Relaxed surfaces of InScF6 (P2/c)

Miller indices refer to the conventional cell with roughly a = 5.7 Å, b = 5.5 Å, c = 7.9 Å, beta = 93.4°. A slab's termination, or an adsorbate's site, needn't be the most stable one. Unless it was free, the lattice is the bulk crystal's, which may come from another functional.

A (001) slab (48 F, 8 In and 8 Sc atoms), relaxed in r2SCAN:
64
Lattice="5.7025 0 0 0 10.8619 0 0 0 30.5724" pbc="T T F"
F 3.225 3.535 7.494
F 0.362 9.842 7.455
F 4.246 1.109 8.91
F 1.439 1.609 8.893
F 4.311 6.612 8.992
F 1.508 6.991 9.014
Sc 3.088 2.731 9.147
In 0.242 10.792 9.15
In 0.223 5.486 9.597
Sc 3.082 8.073 9.711
F 4.753 3.861 9.769
F 1.866 4.335 9.76
F 1.954 9.652 9.819
F 4.678 9.181 9.864
F 0.136 0.491 11.178
F 2.977 2.309 11.239
F 0.103 6.209 11.508
F 2.964 7.473 11.548
F 1.188 3.877 12.872
F 4.018 4.385 12.919
F 1.22 9.187 12.932
F 3.987 9.699 12.906
Sc 2.851 2.741 13.143
In 5.7 0.001 13.159
In 5.698 5.459 13.465
Sc 2.845 8.165 13.526
F 1.679 1.15 13.569
F 4.489 1.637 13.575
F 1.704 6.55 13.896
F 4.509 7.102 13.905
F 2.731 3.272 15.145
F 5.585 10.261 15.154
F 5.563 4.83 15.419
F 2.714 8.703 15.428
F 3.741 1.119 16.677
F 0.937 1.671 16.667
Sc 2.601 2.734 17.046
F 3.766 6.581 17.003
F 0.956 7.068 16.997
In 5.45 0.028 17.108
In 5.448 5.432 17.414
Sc 2.595 8.172 17.43
F 4.225 3.756 17.641
F 1.458 4.268 17.666
F 4.258 9.308 17.7
F 1.427 9.816 17.653
F 2.482 2.042 19.024
F 5.343 0.778 19.064
F 2.468 7.74 19.333
F 5.309 5.922 19.394
F 0.767 3.75 20.709
F 3.492 4.221 20.753
F 0.692 9.292 20.803
F 3.58 9.766 20.812
Sc 2.363 2.642 20.862
In 5.223 0.055 20.976
In 5.204 5.361 21.422
Sc 2.357 8.162 21.426
F 1.134 1.181 21.58
F 3.937 1.56 21.559
F 1.199 6.54 21.662
F 4.006 7.04 21.68
F 5.083 4.411 23.118
F 2.221 8.966 23.079

A (110) slab (36 F, 6 In and 6 Sc atoms), relaxed in r2SCAN:
48
Lattice="7.8531 0 0 0.3735 7.8661 0 0 0 26.7455" pbc="T T F"
F 4.519 3.596 7.529
F 1.263 7.509 7.678
F 6.194 7.61 8.922
F 7.562 2.078 9.035
F 2.038 3.73 8.98
F 3.796 5.996 9
Sc 4.078 3.976 9.269
In 0.024 0.023 9.387
In 3.903 0.005 9.583
Sc 8.022 3.914 9.592
F 6.077 4.319 9.712
F 4.293 1.986 9.754
F 0.482 5.841 9.901
F 1.989 0.479 10.097
F 7.373 0.295 11.414
F 0.554 3.363 11.412
F 3.666 4.213 11.364
F 4.691 7.279 11.495
F 3.469 1.761 12.932
F 5.906 3.328 12.893
F 7.586 5.757 12.95
F 2.149 7.331 12.989
In 3.927 3.75 13.373
In 7.853 3.75 13.373
Sc 4.113 7.683 13.373
Sc 8.04 7.683 13.373
F 5.704 0.169 13.756
F 0.267 1.742 13.796
F 4.384 5.738 13.813
F 1.947 4.171 13.852
F 3.162 0.22 15.25
F 7.299 4.137 15.334
F 0.48 7.204 15.331
F 4.187 3.286 15.382
F 5.864 7.02 16.648
F 7.371 1.659 16.844
F 1.777 3.18 17.034
F 3.56 5.513 16.992
Sc 7.684 3.585 17.153
In 3.95 7.495 17.163
In 7.829 7.476 17.358
Sc 3.775 3.524 17.476
F 4.057 1.504 17.746
F 0.291 5.422 17.71
F 5.815 3.769 17.765
F 2.033 7.755 17.823
F 6.963 7.856 19.068
F 3.334 3.904 19.217

A (010) slab (24 F, 4 In and 4 Sc atoms), relaxed in r2SCAN with the first 12 atoms held:
32
Lattice="5.7025 0 0 -0.5144 7.8362 0 0 0 25.7619" pbc="T T F"
F 4.512 0.416 11.233
F 0.934 3.502 11.233
F 1.712 0.4 11.78
F 3.733 3.518 11.78
F -0.386 5.877 12.244
In 0 0 12.881
In -0.257 3.918 12.881
F -0.129 1.959 13.518
F 1.455 4.318 13.982
F 3.476 7.436 13.982
F 4.255 4.334 14.529
F 0.676 7.42 14.529
F -0.125 1.957 6.343
In -0.128 1.958 8.264
F 4.107 0.477 8.602
F 1.338 3.441 8.602
F 1.129 0.405 8.99
F 4.317 3.511 8.989
Sc 2.821 0.053 10.094
F 2.722 1.959 10.147
Sc 2.624 3.864 10.093
F 2.466 5.877 10.132
F 2.723 1.959 15.63
F 2.465 5.877 15.614
Sc 2.564 3.971 15.668
Sc 2.367 7.782 15.668
F 0.871 4.323 16.772
F 4.059 7.429 16.773
F 3.85 4.395 17.16
F 1.08 7.359 17.16
In -0.386 5.876 17.498
F -0.383 5.875 19.419

A (001) slab (72 F, 12 In and 12 Sc atoms), relaxed in r2SCAN with the first 36 atoms held:
96
Lattice="5.7025 0 0 0 10.8619 0 0 0 38.4087" pbc="T T F"
F 2.723 3.23 15.286
F 5.574 4.794 15.286
F 2.723 8.661 15.286
F 5.574 10.225 15.286
F 3.733 1.101 16.845
F 0.934 1.648 16.83
F 3.733 6.532 16.845
F 0.934 7.079 16.83
In 5.445 0 17.245
Sc 2.594 2.715 17.245
In 5.445 5.431 17.245
Sc 2.594 8.146 17.245
F 1.455 4.33 17.645
F 1.455 9.761 17.645
F 4.255 3.783 17.661
F 4.255 9.214 17.661
F 5.317 0.637 19.204
F 2.466 2.201 19.204
F 5.317 6.068 19.204
F 2.466 7.632 19.204
F 0.676 3.783 20.748
F 0.676 9.214 20.748
F 3.476 4.33 20.763
F 3.476 9.761 20.763
In 5.188 0 21.163
Sc 2.337 2.715 21.163
In 5.188 5.431 21.163
Sc 2.337 8.146 21.163
F 1.198 1.101 21.563
F 3.997 1.648 21.579
F 1.198 6.532 21.563
F 3.997 7.079 21.579
F 2.208 3.23 23.122
F 5.06 4.794 23.122
F 2.208 8.661 23.122
F 5.06 10.225 23.122
F 0.355 9.922 7.48
F 3.357 3.505 7.641
F 4.33 6.553 8.869
F 1.525 6.929 8.904
F 4.25 1.072 9.048
F 1.454 1.604 8.993
In 0.261 10.775 9.231
Sc 3.114 2.702 9.294
In 0.228 5.443 9.521
Sc 3.104 8.022 9.591
F 1.873 4.32 9.803
F 4.704 9.105 9.827
F 1.98 9.592 9.781
F 4.765 3.852 9.926
F 0.175 0.409 11.271
F 2.984 2.271 11.369
F 0.1 6.218 11.416
F 2.968 7.422 11.429
F 1.186 3.808 12.882
F 3.986 4.353 12.944
F 1.203 9.151 12.935
F 3.999 9.681 12.894
Sc 2.847 2.71 13.291
In 5.701 5.428 13.344
In 5.702 10.823 13.275
Sc 2.854 8.11 13.389
F 1.679 1.104 13.686
F 4.494 1.599 13.681
F 1.722 6.499 13.779
F 4.526 7.076 13.804
F 3.209 1.068 24.63
F 0.405 1.645 24.605
F 3.252 6.535 24.722
F 0.437 7.03 24.727
Sc 2.077 2.679 25.02
In 4.932 5.392 25.134
Sc 2.084 8.141 25.117
In 4.933 10.859 25.065
F 3.728 3.72 25.474
F 0.932 4.25 25.515
F 3.745 9.239 25.527
F 0.945 9.784 25.465
F 4.831 0.787 26.993
F 1.963 1.991 26.98
F 1.947 7.702 27.039
F 4.756 5.84 27.137
F 0.166 9.283 28.483
F 0.227 3.674 28.582
F 2.951 4.161 28.628
F 3.058 9.751 28.606
Sc 1.827 2.591 28.818
In 4.703 0.012 28.888
Sc 1.817 8.133 29.115
In 4.67 5.344 29.178
F 0.681 6.503 29.36
F 3.477 7.035 29.415
F 0.601 1.122 29.54
F 3.406 1.498 29.505
F 1.574 8.935 30.768
F 4.576 4.491 30.929
